Relaxed structures: amorphous Ta52Si33Nb15 oxide

A learned potential made each cell by melting and quenching, and DFT then relaxed it at 0 K.

A cell of the glass, with its volume free (Nb4O70Si10Ta16), relaxed in r2SCAN+rVV10:
100
Lattice="11.4552 0 0 0 11.4552 0 0 0 11.4552" pbc="T T T"
O 7.116 5.605 0.031
O 6.028 9.496 0.043
O 10.414 8.502 0.228
O 6.256 3.144 0.268
O 9.535 4.952 0.254
Ta 7.829 4.021 0.811
O 1.374 3.882 0.857
O 3.933 4.285 0.86
Ta 10.058 9.979 1.338
Si 4.829 1.067 1.363
O 3.488 8.338 1.404
O 6.428 0.72 1.527
Ta 6.429 10.269 1.64
Si 2.58 4.562 1.697
O 4.341 11.015 1.853
O 11.367 11.248 1.893
O 2.387 6.153 2.037
O 8.265 10.046 1.965
O 9.113 3.349 2.317
O 4.387 2.12 2.463
Si 3.56 7.158 2.52
O 7.092 4.573 2.637
O 4.908 6.261 2.681
O 10.424 8.736 2.841
O 9.665 6.103 2.852
O 2.048 10.284 3.081
O 2.484 3.942 3.21
O 5.679 9.431 3.172
Si 0.885 11.435 3.176
O 1.647 1.399 3.36
Ta 3.85 10.071 3.577
Nb 8.979 4.575 3.669
Si 10.327 7.377 3.678
Ta 3.256 2.392 3.933
O 3.504 8.052 3.912
Ta 5.745 5.178 4.013
O 0.322 6.779 4.117
O 3.921 0.388 4.384
O 4.875 3.634 4.434
O 11.408 11.047 4.452
O 7.561 5.516 4.889
O 9.364 7.504 4.988
O 10.039 3.955 5.053
O 5.06 6.264 5.385
O 1.147 8.844 5.427
O 3.944 9.837 5.647
O 6.525 8.318 5.729
Si 0.462 10.238 5.748
O 3.067 2.164 5.841
Ta 1.11 6.919 5.85
O 1.022 4.982 6.045
Ta 4.519 7.995 6.097
Ta 7.857 7.169 6.219
O 11.056 1.66 6.425
Ta 3.569 0.439 6.462
O 2.865 7.108 6.482
O 1.559 11.231 6.478
Ta 11.289 3.615 6.631
O 10.739 9.972 6.844
O 5.316 0.571 7
O 11.336 7.33 7.194
O 8.895 8.145 7.527
O 7.06 6.141 7.574
Si 10.43 8.609 7.698
Ta 0.635 1.044 7.937
O 10.319 4.416 7.92
O 4.862 8.308 7.86
O 1.098 2.857 7.951
O 2.869 0.989 8.186
O 8.012 1.357 8.374
O 6.697 10.201 8.53
Ta 6.313 0.67 8.757
O 10.586 1.049 9.073
O 10.909 8.899 9.209
O 1.283 10.936 9.165
O 5.315 2.242 9.253
O 8.341 4.75 9.384
Ta 6.828 5.855 9.549
O 5.189 4.961 9.642
Ta 5.525 9.131 9.557
O 4.526 10.917 9.575
O 6.795 7.703 9.782
Nb 10.162 4.816 9.994
O 11.017 6.472 9.993
Nb 2.707 0.159 10.109
O 2.783 3.564 10.073
Nb 8.936 1.046 10.15
O 0.033 3.524 10.201
O 3.896 8.284 10.265
O 7.159 0.423 10.499
Si 11.346 7.987 10.471
Ta 4.612 3.408 10.63
O 1.535 1.507 10.871
Si 1.44 3.124 10.872
O 1.409 7.991 11.017
O 8.824 2.615 11.087
O 9.612 11.113 11.314
O 4.139 1.464 11.419
Si 2.833 8.67 11.385
O 2.579 10.274 11.421

A cell of the glass, with its volume free (Nb5O70Si10Ta15), relaxed in r2SCAN+rVV10:
100
Lattice="11.1968 0 0 0 11.1968 0 0 0 11.1968" pbc="T T T"
Nb 6.582 1.603 0.214
O 10.979 11.06 0.169
Ta 10.161 5.379 0.305
O 2.499 0.562 0.509
O 0.809 4.986 0.65
O 6.981 7.932 0.96
O 9.893 2.047 1.084
O 7.288 2.868 1.324
O 2.702 3.409 1.384
O 9.655 6.73 1.524
O 5.828 0.417 1.564
O 3.198 5.97 1.618
O 0.695 8.789 1.611
Si 2.028 4.859 1.684
Ta 2.385 1.667 1.971
O 9.61 4.373 2.019
Ta 8.893 2.548 2.584
O 4.825 7.788 2.693
Ta 6.717 7.913 2.729
O 9.661 10.495 2.752
Si 6.47 0.14 3.048
O 7.16 6.036 2.996
Si 3.614 6.766 2.979
O 7.704 1.152 3.149
O 3.769 1.295 3.091
O 0.974 1.428 3.1
Si 1.327 8.823 3.111
O 1.498 4.884 3.211
Ta 9.057 5.905 3.199
O 6.918 9.784 3.172
O 2.302 10.169 3.245
O 2.306 7.58 3.459
O 8.647 7.871 3.728
O 9.964 1.915 4.046
O 8.481 4.063 4.021
O 4.129 5.684 4.115
O 0.114 8.787 4.172
Nb 9.551 9.636 4.21
O 5.564 0.345 4.442
O 10.539 5.717 4.413
Ta 3.467 11.049 4.466
Si 0.771 4.958 4.649
Ta 0.355 1.538 4.999
O 0.704 3.403 5.11
O 5.833 7.49 5.33
O 2.226 0.811 5.45
O 3.956 9.532 5.369
O 8.388 10.726 5.441
O 7.216 2.458 5.505
O 10.85 10.929 5.528
Si 7.993 3.848 5.579
Ta 5.188 5.619 5.693
O 7.025 5.134 5.781
O 1.566 5.694 5.86
Ta 6.791 0.746 6.264
O 9.209 3.848 6.632
O 4.713 4.054 6.616
O 6.12 10.223 6.748
Ta 5.173 8.643 6.75
O 10.822 1.81 6.874
O 4.368 6.615 7.175
Nb 9.698 10.977 7.164
O 5.531 1.584 7.37
Si 0.968 5.778 7.39
O 11.012 6.904 7.402
O 9.483 9.135 7.43
O 8.162 0.831 7.57
Si 10.353 3.222 7.609
O 0.336 4.321 7.778
O 3.692 9.129 7.903
O 6.324 8.093 8.192
Ta 4.998 3.17 8.411
O 8.517 6.077 8.419
O 2.125 6.218 8.433
O 3.219 2.319 8.586
O 6.847 3.93 8.572
Si 3.723 6.251 8.7
Ta 9.735 7.578 8.671
O 10.268 0.116 8.91
O 9.825 2.767 9.069
O 4.224 4.787 9.11
O 1.775 10.577 9.326
Si 7.662 5.06 9.399
O 4.262 7.369 9.734
Ta 2.456 1.062 9.768
O 11.022 8.685 9.761
Ta 3.813 9.462 9.762
O 4.176 0.146 9.852
O 8.371 8.343 9.881
O 10.538 6.37 10.018
Ta 6.58 7.884 10.088
O 6.581 5.985 10.201
O 0.821 1.992 10.255
O 5.42 2.473 10.262
Nb 10.163 1.373 10.403
O 8.124 1.022 10.6
O 8.674 4.562 10.605
O 5.539 9.403 10.574
Nb 0.769 9.537 11.033
O 2.611 8.947 11.101

A cell of the glass, with its volume free (Nb4O70Si10Ta16), relaxed in r2SCAN+rVV10:
100
Lattice="11.4579 0 0 0 11.4579 0 0 0 11.4579" pbc="T T T"
O 2.088 6.83 0.044
O 6.853 5.411 0.153
Ta 2.933 2.715 0.373
Nb 8.881 1.464 0.63
O 3.535 4.601 0.833
O 8.492 9.324 0.922
O 5.54 9.612 0.889
Nb 3.738 6.361 1.112
O 11.202 6.097 1.26
O 10.292 0.549 1.673
O 3.32 8.528 1.794
O 8.47 6.884 1.897
Ta 6.997 5.397 2.075
O 2.557 2.424 2.201
O 5.443 6.544 2.177
O 7.936 1.444 2.258
O 8.94 4.469 2.251
O 6.427 3.698 2.392
Ta 8.489 8.66 2.637
Ta 4.967 9.365 2.644
Ta 10.105 5.82 2.688
O 2.766 6.333 2.845
Si 2.557 7.902 3.148
O 4.623 11.06 3.107
O 9.875 9.852 3.169
O 6.784 9.031 3.314
O 1.029 8.205 3.449
Ta 10.714 0.22 3.526
O 0.498 1.633 3.565
Si 2.01 2.201 3.73
Nb 7.042 2.301 3.724
O 9.808 7.504 3.807
O 5.18 2.499 4.123
O 11.237 5.159 4.055
O 7.357 5.812 4.117
O 3.673 8.593 4.153
O 6.705 0.584 4.495
O 2.921 1.161 4.55
O 0.441 10.519 4.474
O 1.824 3.578 4.577
Ta 11.09 8.764 4.74
O 9.51 0.582 4.889
Ta 4.791 0.766 4.892
O 8.164 3.06 4.964
Si 0.551 4.332 5.223
O 5.54 7.376 5.411
O 4.739 10.436 5.742
O 10.88 3.308 5.818
O 9.716 9.554 5.806
Ta 6.94 6.088 5.923
O 0.325 7.782 6.158
Ta 4.444 8.676 6.169
O 1.024 5.266 6.458
O 5.068 1.48 6.621
Ta 9.214 3.286 6.704
Ta 9.173 11.187 6.686
O 8.265 4.897 6.784
O 5.521 5.112 6.752
O 2.721 8.289 6.8
O 7.714 7.534 6.875
O 8.641 1.547 7.174
Ta 1.606 6.854 7.368
O 7.696 10.333 7.395
O 5.395 8.627 7.788
O 10.731 11.18 7.776
O 3.223 5.919 7.909
O 3.951 3.398 8.023
Si 4.504 4.919 8.012
Si 4.717 1.971 8.096
O 10.048 3.526 8.443
Ta 7.217 8.65 8.42
O 3.737 0.896 8.76
Si 0.234 0.078 9.044
O 6.056 2.076 9.017
O 0.855 7.248 9.007
O 1.7 10.852 9.039
O 0.381 1.676 9.166
O 9.06 9.001 9.247
O 5.357 5.114 9.372
O 7.066 7.081 9.535
Si 2.986 11.442 9.843
Ta 11.197 3.322 9.95
O 6.541 9.697 9.909
O 11.126 5.232 10.194
O 3.933 10.216 10.313
Si 6.057 6.159 10.395
O 11.009 10.918 10.375
Si 6.035 1.942 10.639
O 1.545 3.437 10.811
Ta 9.585 9.761 10.805
Nb 0.379 6.815 10.919
Si 5.454 10.327 10.886
O 8.59 0.023 10.987
O 5.789 0.423 11.134
O 2.623 0.932 11.132
O 4.83 6.977 11.09
O 4.704 2.708 11.173
O 7.43 2.453 11.252
O 10.174 2.721 11.345
O 10.849 8.376 11.309

A cell of the glass, with its volume free (Nb5O70Si10Ta15), relaxed in r2SCAN+rVV10:
100
Lattice="11.1981 0 0 0 11.1981 0 0 0 11.1981" pbc="T T T"
O 9.142 0.287 0.223
O 0.631 4.484 0.169
O 6.516 2.912 0.325
O 9.184 5.643 0.297
O 6.532 0.357 0.512
O 9.266 2.856 0.506
Si 4.924 0.13 0.612
Ta 9.653 9.802 0.96
O 2.538 6.299 1.148
O 4.307 1.457 1.314
O 2.104 2.788 1.369
O 1.597 8.79 1.382
Ta 5.893 4.268 1.484
O 2.173 0.141 1.631
O 4.747 10.058 1.612
O 7.087 7.325 1.717
O 9.733 7.975 1.713
Nb 6.438 9.072 1.657
Si 2.862 1.538 2.046
Nb 8.784 6.391 2.024
O 8.041 9.938 1.978
O 10.971 10.528 2.05
O 7.449 4.87 2.174
Si 1.341 10.119 2.223
O 4.305 4.868 2.431
Si 3.262 6.088 2.575
O 10.196 5.175 2.792
O 5.979 2.861 2.982
O 4.033 7.445 3.053
O 6.036 8.999 3.607
O 2.869 1.63 3.664
O 2.171 5.804 3.767
O 1.562 9.989 3.833
O 0.757 3.098 3.93
O 8.341 6.53 4.038
O 8.736 2.793 4.116
Nb 10.277 3.895 4.09
Nb 6.841 2.926 4.565
Ta 4.6 8.414 4.642
Si 1.978 2.389 4.787
O 6.554 4.691 5.148
Si 1.795 6.588 5.127
O 0.319 7.296 5.05
O 10.023 9.659 5.163
O 6.039 1.441 5.287
O 2.681 7.97 5.315
Ta 0.644 9.159 5.285
O 2.979 3.437 5.525
Ta 7.367 6.473 5.584
O 5.521 7.175 5.645
O 4.617 10.092 5.648
O 10.261 4.66 5.733
O 1.181 1.553 5.917
O 7.657 10.749 5.935
O 8.038 8.18 6.18
Si 8.768 9.605 6.24
O 1.843 5.607 6.396
Ta 5.919 11.083 6.603
Si 2.751 4.337 6.868
O 7.735 2.997 6.99
O 0.968 9.705 6.972
O 8.227 5.648 7.052
O 10.365 2.52 7.28
Ta 9.33 4.143 7.516
O 4.083 4.871 7.561
O 9.435 9.915 7.681
O 2.63 0.762 7.774
O 5.612 1.412 7.754
Ta 0.839 1.82 7.851
O 1.913 3.433 7.934
O 11.102 7.691 8.146
O 6.171 9.867 8.062
Si 6.746 2.484 8.2
O 3.661 9.515 8.39
O 0.404 0.184 8.823
O 10.763 5.183 8.77
Ta 10.958 9.508 8.752
O 6.081 3.789 8.909
O 5.412 6.963 8.854
Si 0.471 6.513 9.115
O 7.637 1.564 9.237
Nb 2.66 10.878 9.237
O 8.763 3.872 9.275
Ta 4.858 5.145 9.331
O 2.099 6.501 9.289
Ta 5.169 8.777 9.404
O 0.245 2.709 9.697
O 1.471 9.377 9.885
O 3.414 4.171 10.161
O 2.424 1.393 10.274
O 4.38 10.868 10.339
O 9.964 9.284 10.357
O 3.791 8.14 10.635
Ta 1.908 3.159 10.697
Ta 10.098 4.196 10.684
O 0.205 7.053 10.651
O 6.365 8.942 10.897
Ta 7.852 1.623 11.079
O 5.534 5.365 11.144
Ta 2.029 7.618 11.076

A cell of the glass, with its volume free (Nb4O70Si10Ta16), relaxed in r2SCAN+rVV10:
100
Lattice="11.2311 0 0 0 11.2311 0 0 0 11.2311" pbc="T T T"
Ta 0.433 9.409 0.272
O 1.793 10.717 0.292
O 10.249 10.741 0.458
O 5.036 3.559 0.628
O 3.983 6.038 0.595
O 1.053 5.138 0.659
Ta 10.184 1.775 0.791
O 10.349 7.965 0.849
O 2.649 2.431 1.012
Ta 8.589 7.612 1.166
O 8.02 9.559 1.231
O 10.115 3.593 1.315
O 1.759 7.965 1.292
O 4.911 9.916 1.422
Ta 2.461 5.919 1.589
O 8.664 5.778 1.665
O 8.395 1.492 1.868
Ta 4.201 2.93 2.127
O 11.028 1.197 2.429
Si 9.523 4.645 2.435
O 0.464 9.856 2.426
O 4.117 1.003 2.464
O 3.168 4.428 2.607
O 8.089 7.914 3.041
O 5.868 2.82 3.202
Ta 1.656 8.483 3.182
O 6.676 0.107 3.266
O 10.656 5.386 3.313
Nb 4.683 10.649 3.258
Si 10.981 11.067 3.267
Nb 7.582 2.093 3.39
O 8.517 3.741 3.351
O 2.199 6.661 3.402
Ta 7.786 9.712 3.503
O 9.447 10.611 3.538
O 3.117 9.507 3.66
O 5.825 9.126 4.07
O 0.198 8 4.304
O 0.669 11.22 4.576
O 4.393 0.273 4.948
O 3.208 2.666 4.968
Nb 0.188 6.166 4.963
O 6.231 6.532 4.986
O 1.257 4.572 5.123
O 8.326 1.718 5.162
O 3.833 5.202 5.289
O 7.839 9.395 5.409
Si 2.707 4.087 5.629
Si 3.684 1.369 5.9
Si 5.26 5.611 5.922
O 9.791 5.966 5.915
Ta 6.146 8.291 5.872
O 10.129 10.179 6.219
O 5.961 4.274 6.473
O 1.11 6.898 6.497
Ta 0.587 11.142 6.482
O 2.345 0.77 6.578
O 4.818 1.901 6.931
O 4.893 9.252 6.921
Ta 8.847 1.867 6.962
O 4.986 6.833 6.977
O 10.718 1.275 7.234
O 9.515 3.693 7.152
O 2.644 3.859 7.239
O 1.147 9.561 7.288
Si 9.543 5.289 7.397
O 7.289 8.253 7.416
Nb 8.791 9.526 7.372
O 8.265 0.141 7.55
Si 5.784 3.049 7.547
O 7.257 2.476 7.817
O 10.096 8.223 7.849
Ta 0.708 7.821 8.144
O 10.833 5.817 8.249
O 8.229 5.743 8.273
O 2.745 7.974 8.476
Ta 4.516 8.122 8.522
Si 2.338 3.528 8.781
O 5.149 3.633 8.895
O 2.608 1.981 9.174
O 0.753 3.729 9.154
O 8.706 9.764 9.424
O 5.092 6.575 9.492
O 0.409 9.2 9.724
O 3.043 4.571 9.805
Si 8.089 5.76 9.905
O 1.023 6.84 9.874
O 4.811 9.308 9.981
Ta 0.171 5.22 10.119
Ta 4.934 4.889 10.337
O 9.547 5.178 10.423
O 6.88 4.87 10.46
O 8.929 1.359 10.582
O 7.909 7.223 10.646
O 4.089 0.466 10.824
Ta 2.351 1.219 10.903
O 0.44 1.739 10.919
Ta 8.372 10.79 10.875
O 6.527 11.065 10.857
Si 5.054 10.447 11.118

A cell of the glass, with its volume free (Nb5O68Si9Ta15), relaxed in r2SCAN+rVV10:
97
Lattice="11.4399 0 0 0 11.4399 0 0 0 11.4399" pbc="T T T"
O 9.832 3.448 0.102
Ta 0.089 4.179 0.071
O 8.087 5.479 0.146
O 4.617 0.147 0.693
O 3.693 6.836 0.907
Nb 0.944 9.213 0.928
O 1.457 3.456 1.232
O 11.143 5.615 1.304
O 2.199 10.639 1.414
O 10.958 8.222 1.738
Si 7.958 5.43 1.753
Si 3.767 10.751 1.799
O 4.395 9.25 1.884
O 3.959 4.065 2.233
Si 3.65 7.833 2.202
O 8.268 3.92 2.31
O 6.454 5.727 2.289
Si 10.531 6.751 2.266
O 8.929 6.577 2.366
Si 2.362 3.768 2.503
O 2.119 8.249 2.703
O 3.937 0.182 3.176
O 1.922 5.165 3.198
Nb 4.989 5.166 3.374
O 4.327 6.948 3.366
O 2.251 2.506 3.49
Si 7.892 3.432 3.808
O 11.136 6.521 3.758
O 8.176 1.84 4.033
O 6.274 3.676 4.083
Si 0.962 5.729 4.352
Ta 2.983 1.1 4.513
O 0.109 9.431 4.465
O 1.366 0.232 4.638
O 3.65 9.251 4.639
Ta 1.838 8.653 4.748
O 8.641 4.45 4.81
O 6.228 11.212 4.899
O 4.472 4.943 5.15
O 0.514 4.47 5.229
O 1.769 6.845 5.236
O 9.969 0.557 5.43
O 6.139 8.372 5.441
Ta 7.898 0.642 5.513
O 3.969 2.388 5.522
O 8.393 10.079 5.65
Ta 5.019 10.02 5.773
Ta 11.362 10.847 5.815
Ta 5.414 3.464 6.13
O 6.718 2.068 6.193
O 8.732 7.09 6.184
O 3.657 11.426 6.16
O 1.72 9.547 6.416
Ta 7.62 8.629 6.515
O 6.725 4.891 6.6
Ta 8.521 5.242 6.594
Si 0.053 4.27 6.753
O 9.947 3.923 6.898
O 1.054 0.406 7.111
O 6.34 10.173 7.293
O 8.329 0.668 7.449
O 0.984 3.136 7.4
O 10.644 9.932 7.364
O 0.274 5.719 7.492
O 4.057 9.235 7.458
Ta 2.655 10.719 7.875
O 4.873 3.548 7.956
O 7.041 8.071 8.307
O 8.553 5.449 8.52
Ta 0.895 1.768 8.704
O 2.558 1.029 8.923
O 2.291 7.002 8.898
Ta 5.561 9.12 8.913
O 1.424 9.977 9.026
O 4.382 10.944 9.085
O 10.829 0.633 9.169
Nb 8.775 0.87 9.175
O 9.112 2.711 9.232
Ta 0.508 6.434 9.201
Nb 10.826 9.868 9.292
O 10.877 7.962 9.392
Si 5.201 3.682 9.547
O 9.059 10.387 9.622
O 4.584 7.775 9.847
O 6.763 3.922 9.87
O 10.608 5.211 9.994
Ta 8.638 4.396 10.092
O 4.28 4.921 10.136
O 7.183 0.984 10.211
O 4.807 2.231 10.202
O 0.764 2.887 10.165
Ta 5.37 0.419 10.447
O 6.232 10.038 10.385
Nb 3.314 6.513 10.497
O 1.515 5.511 10.664
O 11.333 10.174 11.187
O 1.82 8.129 11.273
